Relaxed structures: Fm-3m InTe(111) on Fd-3m LaNi2(111)

4 cells of InTe(111) on 3 of LaNi2(111), with [1-10] along [1-21]; the film is strained by +1.7% and +1.7% in the plane and −1.9% along its normal. The learned potential PET-MAD placed the film on the substrate, for up to three pairs of terminations. DFT then relaxed up to 6 Å on each side of the interface, with the rest of the substrate held and the rest of the film rigid, and the same atoms of each slab alone.

The interface (16 In, 18 La, 36 Ni and 16 Te atoms), relaxed in r2SCAN+rVV10:
86
Lattice="0 8.9122 0 -7.7181 -4.4561 0 0 0 38.4" pbc="T T F"
Ni -7.708 -1.478 6.641
Ni -2.563 -1.478 6.641
La -7.714 1.48 6.563
La -2.568 1.48 6.563
Ni -5.136 2.978 6.641
La -5.141 5.936 6.563
Ni -7.713 -3.034 8.396
Ni -6.374 -0.717 8.402
Ni -3.91 -0.718 8.399
Ni -5.14 1.422 8.396
Ni -6.483 3.738 8.399
Ni -3.802 3.739 8.402
Ni -1.337 3.738 8.399
Ni -2.567 5.878 8.396
Ni -1.229 8.195 8.402
La -7.712 1.477 9.855
La -2.566 1.477 9.855
La -5.139 5.933 9.855
Ni -5.141 -0.005 10.489
Ni -7.714 4.452 10.489
Ni -2.568 4.452 10.489
La -7.714 -1.492 10.94
La -5.141 2.964 10.94
La -2.568 7.42 10.94
Ni -6.432 -3.713 12.521
Ni -5.145 -1.485 12.521
Ni -6.432 0.743 12.521
Ni -3.859 0.743 12.521
Ni -1.286 0.743 12.521
Ni -2.573 2.971 12.521
Ni -3.859 5.199 12.521
Ni -1.286 5.199 12.521
Ni 0 7.427 12.521
La -7.566 -1.561 14.097
La -2.554 -1.319 14.097
La -5.303 2.894 14.098
Ni -2.577 1.498 14.612
Ni -5.116 5.949 14.581
Ni -0.016 5.931 14.601
La -2.567 4.435 14.882
La -7.699 -4.436 15.73
La -5.122 0.018 15.662
Ni -0.08 4.334 16.627
Ni -4.929 4.619 16.642
Ni -3.682 6.675 16.599
Ni -6.21 -2.202 16.72
Ni -1.465 2.295 16.697
Ni -3.891 2.38 16.669
Ni -1.255 6.455 16.668
Ni -2.656 0.151 16.786
Ni -6.528 2.048 16.762
In -2.538 4.442 17.917
In -7.663 -2.711 18.71
In -6.06 3.615 18.688
In -1.341 8.005 18.701
La -4.315 -2.31 19.328
La -7.496 0.556 19.337
La -3.37 1.785 19.369
Te -4.879 4.133 21.34
Te -5.089 0.002 21.42
Te -0.958 2.508 21.369
Te -1.584 6.732 21.357
In -6.292 -2.276 23.325
In -2.443 0.083 23.316
In -6.389 2.266 23.308
In -2.46 4.462 23.305
Te -7.627 0.003 25.125
Te -3.768 2.231 25.125
Te -7.627 4.459 25.125
Te -3.768 6.687 25.125
In -5.054 0.003 26.879
In -1.195 2.231 26.879
In -5.054 4.459 26.879
In -1.195 6.687 26.879
Te -6.341 -2.22 28.514
Te -2.482 0.008 28.514
Te -6.341 2.236 28.514
Te -2.482 4.464 28.514
In -7.634 -0.02 30.596
In -3.775 2.208 30.596
In -7.634 4.437 30.596
In -3.775 6.664 30.596
Te -5.063 -0.016 31.937
Te -1.204 2.212 31.937
Te -5.063 4.44 31.937
Te -1.204 6.668 31.937

The strained slab of Fm-3m InTe(111) alone (16 In and 16 Te atoms), relaxed in r2SCAN+rVV10:
32
Lattice="0 8.9122 0 -7.7181 -4.4561 0 0 0 25.6" pbc="T T F"
In -7.577 0.069 6.65
In -3.718 2.297 6.65
In -7.577 4.525 6.65
In -3.718 6.753 6.65
Te -5.028 0.028 8.52
Te -1.169 2.256 8.52
Te -5.028 4.484 8.52
Te -1.169 6.713 8.52
In -6.308 -2.189 10.312
In -2.449 0.039 10.312
In -6.308 2.267 10.312
In -2.449 4.495 10.312
Te -7.598 0.034 12.116
Te -3.739 2.262 12.116
Te -7.598 4.49 12.116
Te -3.739 6.718 12.116
In -5.026 0.034 13.871
In -1.167 2.262 13.871
In -5.026 4.49 13.871
In -1.167 6.718 13.871
Te -6.313 -2.189 15.506
Te -2.454 0.039 15.506
Te -6.313 2.268 15.506
Te -2.454 4.495 15.506
In -7.606 0.012 17.588
In -3.747 2.24 17.588
In -7.606 4.468 17.588
In -3.747 6.696 17.588
Te -5.034 0.015 18.929
Te -1.175 2.243 18.929
Te -5.034 4.471 18.929
Te -1.175 6.699 18.929

The interface (16 In, 18 La, 36 Ni and 16 Te atoms), relaxed in r2SCAN+rVV10:
86
Lattice="0 8.9122 0 -7.7181 -4.4561 0 0 0 40.32" pbc="T T F"
La -7.705 -4.446 6.747
La -5.132 0.01 6.747
La -2.559 4.466 6.747
Ni -6.442 -2.217 8.271
Ni -7.705 -0.021 8.273
Ni -2.56 -0.021 8.273
Ni -6.405 2.237 8.272
Ni -3.87 2.239 8.271
Ni -1.26 2.237 8.272
Ni -5.133 4.435 8.273
Ni -3.833 6.693 8.272
Ni -1.297 6.695 8.271
La -5.139 -0.005 9.855
La -7.711 4.451 9.855
La -2.566 4.451 9.855
Ni -7.713 -1.488 10.365
Ni -5.14 2.968 10.365
Ni -2.568 7.424 10.365
La -7.716 1.481 10.87
La -2.571 1.481 10.87
La -5.143 5.937 10.87
Ni -6.432 -0.743 12.433
Ni -3.859 -0.743 12.433
Ni -1.286 -0.743 12.433
Ni -5.145 1.485 12.433
Ni 0 1.485 12.433
Ni -6.432 3.713 12.433
Ni -3.859 3.713 12.433
Ni -1.286 3.713 12.433
Ni -2.573 5.941 12.433
La -7.379 1.694 14.146
La -2.936 1.698 14.136
La -5.163 5.511 14.185
Ni -5.155 -0.124 14.48
Ni -0.103 0.062 14.463
Ni -2.48 4.536 14.481
La -7.716 -1.474 15.004
La -2.568 7.411 14.989
Ni -5.144 -1.594 16.528
Ni -3.907 0.442 16.546
Ni -1.418 0.832 16.472
Ni -6.711 -3.633 16.595
Ni -6.426 0.468 16.589
Ni -2.346 3.215 16.562
Ni -3.603 5.294 16.648
Ni -1.204 5.279 16.579
Ni -0.197 7.618 16.561
La -5.093 2.871 16.879
Ni -2.771 1.69 18.242
Ni -7.639 1.653 18.359
Ni -5.214 5.811 18.352
La -2.535 -1.252 18.613
La -0.069 2.972 18.666
Te -7.008 4.053 19.125
La -3.836 4.158 20.104
Te -5.101 -1.742 20.531
Te -0.891 5.465 20.63
Te -2.424 1.386 20.66
In -6.375 2.476 22.304
In -7.122 -3.155 22.634
In -3.031 -0.969 22.872
In -3.069 3.548 23.18
Te -4.412 1.239 24.707
Te -0.599 3.37 24.713
Te -4.56 5.699 24.75
Te -0.499 7.765 24.753
In -5.722 -1.008 26.46
In -1.863 1.22 26.46
In -5.722 3.448 26.46
In -1.863 5.676 26.46
Te -7.008 -3.236 28.214
Te -3.149 -1.008 28.214
Te -7.008 1.22 28.214
Te -3.149 3.448 28.214
In -4.435 1.218 29.986
In -0.576 3.446 29.986
In -4.435 5.674 29.986
In -0.576 7.902 29.986
Te -5.723 -1.009 31.763
Te -1.863 1.22 31.763
Te -5.723 3.447 31.763
Te -1.863 5.676 31.763
In -7.006 -3.239 33.657
In -3.147 -1.011 33.657
In -7.006 1.217 33.657
In -3.147 3.445 33.657

The strained slab of Fm-3m InTe(111) alone (16 In and 16 Te atoms), relaxed in r2SCAN+rVV10:
32
Lattice="0 8.9122 0 -7.7181 -4.4561 0 0 0 25.6" pbc="T T F"
Te -5.742 -0.928 6.676
Te -1.883 1.301 6.675
Te -5.745 3.527 6.676
Te -1.885 5.756 6.675
In -7.023 -3.146 8.038
In -3.163 -0.917 8.037
In -7.025 1.308 8.037
In -3.166 3.538 8.036
Te -4.505 1.218 10.103
Te -0.644 3.446 10.103
Te -4.504 5.673 10.103
Te -0.645 7.902 10.104
In -5.773 -0.982 11.732
In -1.914 1.246 11.732
In -5.773 3.474 11.732
In -1.914 5.702 11.732
Te -7.059 -3.21 13.487
Te -3.2 -0.982 13.487
Te -7.059 1.246 13.487
Te -3.2 3.474 13.487
In -4.487 1.244 15.259
In -0.627 3.472 15.259
In -4.487 5.7 15.259
In -0.627 7.928 15.259
Te -5.774 -0.982 17.036
Te -1.915 1.246 17.036
Te -5.774 3.474 17.036
Te -1.915 5.702 17.036
In -7.057 -3.213 18.93
In -3.198 -0.985 18.93
In -7.057 1.243 18.93
In -3.198 3.472 18.93

The interface (16 In, 18 La, 36 Ni and 16 Te atoms), relaxed in r2SCAN+rVV10:
86
Lattice="0 8.9122 0 -7.7181 -4.4561 0 0 0 40.32" pbc="T T F"
Ni -7.708 -1.478 7.045
Ni -2.563 -1.478 7.045
La -7.714 1.48 6.967
La -2.568 1.48 6.967
Ni -5.136 2.978 7.045
La -5.141 5.936 6.967
Ni -7.713 -3.034 8.8
Ni -6.374 -0.717 8.806
Ni -3.91 -0.718 8.803
Ni -5.14 1.422 8.8
Ni -6.483 3.738 8.803
Ni -3.802 3.739 8.806
Ni -1.337 3.738 8.803
Ni -2.567 5.878 8.8
Ni -1.229 8.195 8.806
La -7.712 1.477 10.259
La -2.566 1.477 10.259
La -5.139 5.933 10.259
Ni -5.141 -0.005 10.893
Ni -7.714 4.452 10.893
Ni -2.568 4.452 10.893
La -7.714 -1.492 11.344
La -5.141 2.964 11.344
La -2.568 7.42 11.344
Ni -6.432 -3.713 12.925
Ni -5.145 -1.485 12.925
Ni -6.432 0.743 12.925
Ni -3.859 0.743 12.925
Ni -1.286 0.743 12.925
Ni -2.573 2.971 12.925
Ni -3.859 5.199 12.925
Ni -1.286 5.199 12.925
Ni 0 7.427 12.925
La -2.586 -1.479 14.452
La -5.148 2.976 14.553
La -0.009 2.974 14.551
Ni -7.702 1.486 14.968
Ni -2.591 1.513 14.97
Ni -5.165 5.926 14.97
La -5.13 -0.077 15.734
La -0.098 0.017 15.718
La -2.519 4.533 15.734
Ni -2.615 0.059 17.016
Ni -3.867 2.236 17.038
Ni -5.167 4.465 17.047
Ni -3.916 6.637 17.022
Ni -1.233 6.69 17.009
Ni -6.432 -2.253 17.106
Ni -6.449 2.229 17.052
Ni -1.328 2.225 17.125
Ni -0.007 4.49 17.128
La -5.534 0.509 19.203
La -2.832 3.869 19.216
La -7.082 4.538 19.211
Te -0.707 6.103 19.434
Te -4.641 -2.436 19.46
Te -2.36 0.789 19.452
Te -5.159 2.957 21.208
In -2.546 -1.447 22.117
In -6.499 -3.534 22.577
In -6.498 0.511 22.555
In -2.386 3.094 22.595
Te -3.803 0.796 24.345
Te 0 7.279 24.342
Te -3.961 5.168 24.377
Te -0.022 2.931 24.611
In -5.166 -1.517 26.161
In -1.307 0.711 26.161
In -5.166 2.939 26.161
In -1.307 5.167 26.161
Te -6.453 0.711 27.915
Te -2.594 2.939 27.915
Te -6.453 5.167 27.915
Te -2.594 7.395 27.915
In -3.88 0.709 29.688
In -0.021 2.937 29.688
In -3.88 5.165 29.688
In -0.021 7.393 29.688
Te -5.167 -1.517 31.464
Te -1.308 0.711 31.464
Te -5.167 2.939 31.464
Te -1.308 5.167 31.464
In -6.45 0.709 33.359
In -2.591 2.937 33.359
In -6.45 5.165 33.359
In -2.591 7.393 33.359
